Relaxed structures: Pna21 BeSiN2(100) on Pnma SnSe(100)

3 cells of BeSiN2(100) on 4 of SnSe(100), with [001] along [001]; the film is strained by −1.4% and −4.5% in the plane and +1.3% along its normal. The learned potential PET-MAD placed the film on the substrate, for up to three pairs of terminations. DFT then relaxed up to 6 Å on each side of the interface, with the rest of the substrate held and the rest of the film rigid, and the same atoms of each slab alone.

The interface (42 Be, 84 N, 32 Se, 42 Si and 32 Sn atoms), relaxed in r2SCAN+rVV10:
232
Lattice="0 4.6081 0 -16.4488 0 0 0 0 53.76" pbc="T T F"
Sn -13.381 4.126 7.423
Sn -9.268 4.126 7.423
Sn -5.156 4.126 7.423
Sn -1.044 4.126 7.423
Se -15.437 2.27 7.728
Se -11.324 2.27 7.728
Se -7.212 2.27 7.728
Se -3.1 2.27 7.728
Se -13.382 4.575 10.125
Se -9.27 4.575 10.125
Se -5.158 4.575 10.125
Se -1.046 4.575 10.125
Sn -15.439 1.81 10.427
Sn -11.327 1.81 10.427
Sn -7.215 1.81 10.427
Sn -3.103 1.81 10.427
Sn -13.365 2.869 13.187
Sn -9.252 2.869 13.187
Sn -5.14 2.869 13.187
Sn -1.028 2.869 13.187
Se -15.421 0.089 13.522
Se -11.309 0.089 13.522
Se -7.196 0.089 13.522
Se -3.084 0.089 13.522
Se -13.365 2.393 15.912
Se -9.252 2.393 15.912
Se -5.14 2.393 15.912
Se -1.028 2.393 15.912
Sn -15.421 0.565 16.247
Sn -11.309 0.565 16.247
Sn -7.196 0.565 16.247
Sn -3.084 0.565 16.247
Sn -13.365 4.043 18.93
Sn -9.252 4.043 18.93
Sn -5.14 4.043 18.93
Sn -1.028 4.043 18.93
Se -15.421 2.216 19.265
Se -11.309 2.216 19.265
Se -7.196 2.216 19.265
Se -3.084 2.216 19.265
Se -13.365 4.519 21.655
Se -9.252 4.519 21.655
Se -5.14 4.519 21.655
Se -1.028 4.519 21.655
Sn -15.421 1.739 21.99
Sn -11.309 1.739 21.99
Sn -7.196 1.739 21.99
Sn -3.084 1.739 21.99
Sn -9.201 3.244 24.338
Sn -5.132 3.288 24.36
Sn -1.028 3.301 24.368
Sn -13.476 3.066 24.808
Se -11.278 0.267 24.874
Se -3.101 0.324 24.912
Se -15.464 0.316 24.999
Se -7.189 0.298 24.952
Se -13.322 2.705 27.563
Sn -11.401 0.513 27.724
Se -5.231 2.639 28.151
Se -9.648 2.705 28.229
Se -0.707 2.655 28.197
Sn -14.967 0.481 28.34
Sn -7.435 0.453 28.327
Sn -2.848 0.486 28.266
N -13.745 0.207 30.326
Si -10.8 3.136 30.335
N -10.918 0.215 30.367
N -8.16 0.198 30.407
N -2.727 0.2 30.414
Si -5.41 3.143 30.374
Si -0.044 3.134 30.384
N -16.41 0.217 30.474
N -5.447 0.219 30.47
Be -13.68 3.221 30.587
Be -8.176 3.211 30.707
Be -2.715 3.222 30.753
N -12.262 2.518 31.045
Si -12.349 0.778 31.106
Be -15.041 0.784 31.239
Be -9.538 0.797 31.16
Be -4.086 0.798 31.219
Si -1.361 0.793 31.242
N -15.072 2.529 31.205
N -6.795 2.519 31.214
Si -6.816 0.784 31.269
N -9.54 2.525 31.319
N -4.081 2.528 31.291
N -1.355 2.523 31.305
N -12.325 0.255 32.815
N -15.062 0.226 32.924
N -9.577 0.23 32.917
N -6.837 0.245 32.922
N -4.097 0.228 32.937
N -1.358 0.241 32.903
Si -15.078 3.107 32.879
Be -12.303 3.136 32.903
Si -9.588 3.116 32.938
Be -6.827 3.124 32.949
Si -4.111 3.111 32.932
Be -1.349 3.118 32.971
Si -13.672 0.795 33.749
Be -10.962 0.805 33.714
N -13.683 2.534 33.709
Be -16.436 0.8 33.754
Si -8.209 0.804 33.778
Be -5.471 0.801 33.765
Si -2.721 0.803 33.779
N -16.423 2.54 33.785
N -10.965 2.547 33.779
N -8.208 2.538 33.773
N -5.473 2.539 33.791
N -2.732 2.536 33.778
N -16.438 0.232 35.43
N -13.688 0.245 35.407
N -10.955 0.232 35.43
N -8.205 0.245 35.407
N -5.472 0.232 35.43
N -2.722 0.245 35.407
Si -16.429 3.111 35.417
Be -13.694 3.111 35.443
Si -10.946 3.111 35.417
Be -8.211 3.111 35.443
Si -5.463 3.111 35.417
Be -2.728 3.111 35.443
Be -15.059 0.812 36.266
Si -12.325 0.807 36.29
Be -9.576 0.812 36.266
Si -6.842 0.807 36.29
Be -4.093 0.812 36.266
Si -1.359 0.807 36.29
N -12.318 2.538 36.28
N -6.835 2.538 36.28
N -1.352 2.538 36.28
N -15.067 2.55 36.301
N -9.584 2.55 36.301
N -4.101 2.55 36.301
N -15.06 0.235 37.948
N -12.326 0.244 37.923
N -9.577 0.235 37.948
N -6.843 0.244 37.923
N -4.094 0.235 37.948
N -1.36 0.244 37.923
Si -15.066 3.112 37.934
Si -9.584 3.112 37.934
Si -4.101 3.112 37.934
Be -12.319 3.115 37.961
Be -6.836 3.115 37.961
Be -1.353 3.115 37.961
Be -16.437 0.808 38.784
Si -13.686 0.808 38.809
Be -10.954 0.808 38.784
Si -8.203 0.808 38.809
Be -5.471 0.808 38.784
Si -2.72 0.808 38.809
N -13.698 2.537 38.796
N -8.215 2.537 38.796
N -2.732 2.537 38.796
N -16.428 2.551 38.819
N -10.945 2.551 38.819
N -5.462 2.551 38.819
N -13.688 0.245 40.442
N -8.205 0.245 40.442
N -2.722 0.245 40.442
N -16.438 0.232 40.465
N -10.955 0.232 40.465
N -5.472 0.232 40.465
Si -16.429 3.111 40.452
Be -13.694 3.111 40.478
Si -10.946 3.111 40.452
Be -8.211 3.111 40.478
Si -5.463 3.111 40.452
Be -2.728 3.111 40.478
Be -15.059 0.812 41.301
Si -12.325 0.807 41.325
Be -9.576 0.812 41.301
Si -6.842 0.807 41.325
Be -4.093 0.812 41.301
Si -1.359 0.807 41.325
N -12.318 2.538 41.315
N -6.835 2.538 41.315
N -1.352 2.538 41.315
N -15.067 2.55 41.337
N -9.584 2.55 41.337
N -4.101 2.55 41.337
N -15.069 0.227 42.977
N -12.321 0.24 42.961
N -9.586 0.227 42.977
N -6.838 0.24 42.961
N -4.104 0.227 42.977
N -1.355 0.24 42.961
Si -15.071 3.097 42.974
Be -12.311 3.107 43.007
Si -9.588 3.097 42.974
Be -6.828 3.107 43.007
Si -4.105 3.097 42.974
Be -1.345 3.107 43.007
Be -16.428 0.848 43.74
Be -10.945 0.848 43.74
Be -5.462 0.848 43.74
Si -13.699 0.819 43.794
Si -8.216 0.819 43.794
Si -2.733 0.819 43.794
N -13.684 2.528 43.793
N -8.201 2.528 43.793
N -2.718 2.528 43.793
N -16.433 2.561 43.871
N -10.95 2.561 43.871
N -5.467 2.561 43.871
N -13.693 0.229 45.465
N -8.21 0.229 45.465
N -2.727 0.229 45.465
N -16.4 0.211 45.591
N -10.918 0.211 45.591
N -5.435 0.211 45.591
Si -16.339 3.081 45.588
Be -13.723 3.117 45.65
Si -10.856 3.081 45.588
Be -8.24 3.117 45.65
Si -5.373 3.081 45.588
Be -2.757 3.117 45.65
Si -12.318 0.949 46.088
Si -6.835 0.949 46.088
Si -1.352 0.949 46.088
Be -15.039 0.982 46.089
Be -9.556 0.982 46.089
Be -4.073 0.982 46.089
N -12.309 2.555 46.331
N -6.826 2.555 46.331
N -1.343 2.555 46.331
N -15.011 2.503 46.359
N -9.528 2.503 46.359
N -4.045 2.503 46.359

The strained slab of Pna21 BeSiN2(100) alone (42 Be, 84 N and 42 Si atoms), relaxed in r2SCAN+rVV10:
168
Lattice="0 4.6081 0 -16.4488 0 0 0 0 30.24" pbc="T T F"
N -16.444 0.238 7.144
N -13.745 0.19 7.122
N -10.961 0.238 7.144
N -8.263 0.19 7.122
N -5.478 0.238 7.144
N -2.78 0.19 7.122
Si -16.435 3.239 7.38
Si -10.952 3.239 7.38
Si -5.469 3.239 7.38
Be -13.717 3.271 7.381
Be -8.235 3.271 7.381
Be -2.752 3.271 7.381
Be -15.037 0.796 7.848
Be -9.554 0.796 7.848
Be -4.071 0.796 7.848
Si -12.412 0.771 7.88
Si -6.929 0.772 7.88
Si -1.446 0.772 7.88
N -12.351 2.512 7.908
N -6.868 2.512 7.908
N -1.385 2.512 7.908
N -15.063 2.524 8.016
N -9.581 2.524 8.016
N -4.098 2.524 8.015
N -12.321 0.26 9.608
N -6.838 0.26 9.608
N -1.355 0.26 9.608
N -15.073 0.229 9.685
N -9.59 0.228 9.685
N -4.107 0.228 9.685
Si -15.063 3.123 9.686
Si -9.581 3.123 9.686
Si -4.098 3.123 9.686
Be -12.326 3.151 9.719
Be -6.842 3.151 9.719
Be -1.359 3.151 9.719
Si -13.683 0.795 10.504
Be -10.964 0.805 10.478
Si -8.2 0.795 10.504
Be -5.481 0.805 10.478
Si -2.717 0.795 10.504
Be 0.001 0.805 10.478
N -16.44 2.548 10.527
N -13.687 2.535 10.505
N -10.957 2.549 10.527
N -8.204 2.536 10.505
N -5.474 2.548 10.527
N -2.721 2.536 10.505
N -16.441 0.238 12.176
N -10.959 0.238 12.176
N -5.476 0.238 12.176
N -13.691 0.252 12.153
N -8.208 0.252 12.153
N -2.725 0.252 12.153
Si -16.433 3.118 12.163
Be -13.697 3.118 12.189
Si -10.95 3.118 12.163
Be -8.214 3.118 12.189
Si -5.467 3.118 12.163
Be -2.731 3.118 12.189
Be -15.062 0.819 13.012
Si -12.328 0.814 13.036
Be -9.58 0.819 13.012
Si -6.845 0.814 13.036
Be -4.097 0.819 13.012
Si -1.362 0.814 13.036
N -12.321 2.544 13.026
N -6.838 2.544 13.026
N -1.355 2.544 13.026
N -15.07 2.557 13.048
N -9.587 2.557 13.048
N -4.104 2.557 13.048
N -15.063 0.241 14.694
N -9.58 0.241 14.694
N -4.098 0.241 14.694
N -12.329 0.251 14.669
N -6.846 0.251 14.669
N -1.363 0.251 14.669
Si -15.07 3.119 14.68
Be -12.322 3.122 14.708
Si -9.587 3.119 14.68
Be -6.839 3.122 14.708
Si -4.104 3.119 14.68
Be -1.356 3.122 14.708
Be -16.44 0.815 15.531
Be -10.957 0.815 15.531
Be -5.474 0.815 15.531
N -13.701 2.543 15.542
N -8.218 2.543 15.542
N -2.735 2.543 15.542
Si -13.689 0.815 15.555
Si -8.206 0.815 15.555
Si -2.723 0.815 15.555
N -16.431 2.558 15.565
N -10.948 2.558 15.565
N -5.465 2.558 15.565
N -16.441 0.238 17.212
N -10.959 0.238 17.212
N -5.476 0.238 17.212
N -13.691 0.252 17.188
N -8.208 0.252 17.188
N -2.725 0.252 17.188
Si -16.433 3.118 17.199
Be -13.697 3.118 17.224
Si -10.95 3.118 17.199
Be -8.214 3.118 17.224
Si -5.467 3.118 17.199
Be -2.731 3.118 17.224
Be -15.062 0.819 18.047
Be -9.58 0.819 18.047
Be -4.097 0.819 18.047
Si -12.328 0.814 18.072
Si -6.845 0.814 18.072
Si -1.362 0.814 18.072
N -12.321 2.544 18.061
N -6.838 2.544 18.061
N -1.355 2.544 18.061
N -15.07 2.557 18.083
N -9.587 2.557 18.083
N -4.104 2.557 18.083
N -15.072 0.233 19.723
N -12.324 0.247 19.707
N -9.59 0.233 19.723
N -6.841 0.247 19.707
N -4.107 0.233 19.723
N -1.358 0.247 19.707
Si -15.074 3.104 19.721
Si -9.591 3.104 19.721
Si -4.109 3.104 19.721
Be -12.314 3.113 19.753
Be -6.831 3.113 19.753
Be -1.348 3.113 19.753
Si -13.702 0.826 20.541
Si -8.219 0.826 20.541
Si -2.736 0.826 20.541
Be -16.431 0.855 20.487
Be -10.948 0.855 20.487
Be -5.465 0.855 20.487
N -13.687 2.535 20.539
N -8.204 2.535 20.539
N -2.721 2.535 20.539
N -16.436 2.568 20.618
N -10.953 2.568 20.618
N -5.47 2.568 20.618
N -13.696 0.235 22.211
N -8.213 0.235 22.211
N -2.73 0.235 22.211
N -16.404 0.218 22.337
N -10.921 0.218 22.337
N -5.438 0.218 22.337
Si -16.342 3.088 22.334
Si -10.859 3.088 22.334
Si -5.376 3.088 22.334
Be -13.726 3.124 22.396
Be -8.243 3.124 22.396
Be -2.76 3.124 22.396
Be -15.042 0.989 22.835
Si -12.321 0.956 22.834
Be -9.559 0.989 22.835
Si -6.838 0.956 22.834
Be -4.076 0.989 22.835
Si -1.355 0.956 22.834
N -15.014 2.51 23.105
N -9.531 2.51 23.105
N -4.048 2.51 23.105
N -12.312 2.562 23.077
N -6.83 2.562 23.077
N -1.347 2.562 23.077
